Relaxed crystal structures

Ga4SiTe4 (I-4), relaxed in r2SCAN:
{"group": "I-4", "cell": {"a": 9.368, "c": 5.957}, "sites": [["Si", "2a", 0, 0, 0], ["Ga", "8g", 0.0945, 0.1851, 0.2366], ["Te", "8g", 0.1897, 0.4056, -0.0078]]}

Be2Ga2Te5 (C2), relaxed in r2SCAN:
{"group": "C2", "cell": {"a": 13.119, "b": 5.845, "c": 9.266, "beta": 135.46}, "sites": [["Ga", "4c", 0.2042, 0.25, 0.1064], ["Be", "4c", 0.1065, 0.7259, 0.3095], ["Te", "2a", 0, 0.9588, 0], ["Te", "4c", 0.416, 0.986, 0.2246], ["Te", "4c", 0.1929, -0.0039, 0.5803]]}

BeGa3AsTe4 (P1), relaxed in r2SCAN:
{"group": "P1", "cell": {"a": 7.119, "b": 7.15, "c": 5.844, "alpha": 65.87, "beta": 65.74, "gamma": 80.21}, "sites": [["As", "1a", 0.014, 0.004, 0.003], ["Be", "1a", 0.284, 0.0948, 0.0501], ["Ga", "1a", 0.7065, 0.9109, 0.4234], ["Ga", "1a", 0.9032, 0.2794, 0.6618], ["Ga", "1a", 0.0944, 0.7149, 0.853], ["Te", "1a", 0.5765, 0.2112, 0.6036], ["Te", "1a", 0.3949, 0.7979, 0.373], ["Te", "1a", 0.2149, 0.3885, 0.1906], ["Te", "1a", 0.7754, 0.5948, 0.8228]]}

Be2Ga2Te4Se (C2), relaxed in r2SCAN:
{"group": "C2", "cell": {"a": 12.899, "b": 5.74, "c": 9.088, "beta": 135.5}, "sites": [["Ga", "4c", 0.1982, 0.236, 0.1046], ["Be", "4c", 0.1, 0.7462, 0.2913], ["Se", "2a", 0, 0.9625, 0], ["Te", "4c", 0.4191, 0.9862, 0.2248], ["Te", "4c", 0.1955, 1.0024, 0.5841]]}

BeGa3SbTe4 (P1), relaxed in r2SCAN:
{"group": "P1", "cell": {"a": 7.272, "b": 7.291, "c": 5.952, "alpha": 65.87, "beta": 65.64, "gamma": 80.14}, "sites": [["Sb", "1a", 0.014, 0.004, 0.003], ["Be", "1a", 0.2994, 0.0987, 0.0579], ["Ga", "1a", 0.6909, 0.9074, 0.4468], ["Ga", "1a", 0.8973, 0.2908, 0.6416], ["Ga", "1a", 0.0933, 0.7024, 0.8411], ["Te", "1a", 0.5704, 0.2111, 0.6089], ["Te", "1a", 0.3979, 0.798, 0.3733], ["Te", "1a", 0.2121, 0.3933, 0.1853], ["Te", "1a", 0.7727, 0.5896, 0.8218]]}

ZnBeGa2Te5 (P1), no spin, relaxed in r2SCAN:
{"group": "P1", "cell": {"a": 7.26, "b": 7.271, "c": 5.935, "alpha": 66.07, "beta": 65.77, "gamma": 80.21}, "sites": [["Ga", "1a", 0.302, 0.106, 0.046], ["Ga", "1a", 0.694, 0.8954, 0.4486], ["Be", "1a", 0.8949, 0.304, 0.6213], ["Zn", "1a", 0.0932, 0.6834, 0.8319], ["Te", "1a", 0.9954, 0.012, 0.965], ["Te", "1a", 0.6034, 0.2175, 0.5733], ["Te", "1a", 0.4071, 0.7777, 0.3731], ["Te", "1a", 0.7839, 0.5753, 0.7947], ["Te", "1a", 0.1945, 0.402, 0.2125]]}

MgBeGa2Te5 (P1), relaxed in r2SCAN:
{"group": "P1", "cell": {"a": 7.307, "b": 7.405, "c": 6.04, "alpha": 66.37, "beta": 65.41, "gamma": 79.42}, "sites": [["Ga", "1a", 0.302, 0.106, 0.046], ["Ga", "1a", 0.6905, 0.8971, 0.4449], ["Be", "1a", 0.8881, 0.2997, 0.6225], ["Mg", "1a", 0.0902, 0.6816, 0.833], ["Te", "1a", 0.991, 0.0216, 0.9705], ["Te", "1a", 0.5994, 0.2117, 0.5777], ["Te", "1a", 0.4168, 0.7827, 0.3533], ["Te", "1a", 0.7718, 0.5741, 0.7811], ["Te", "1a", 0.1913, 0.3884, 0.2285]]}
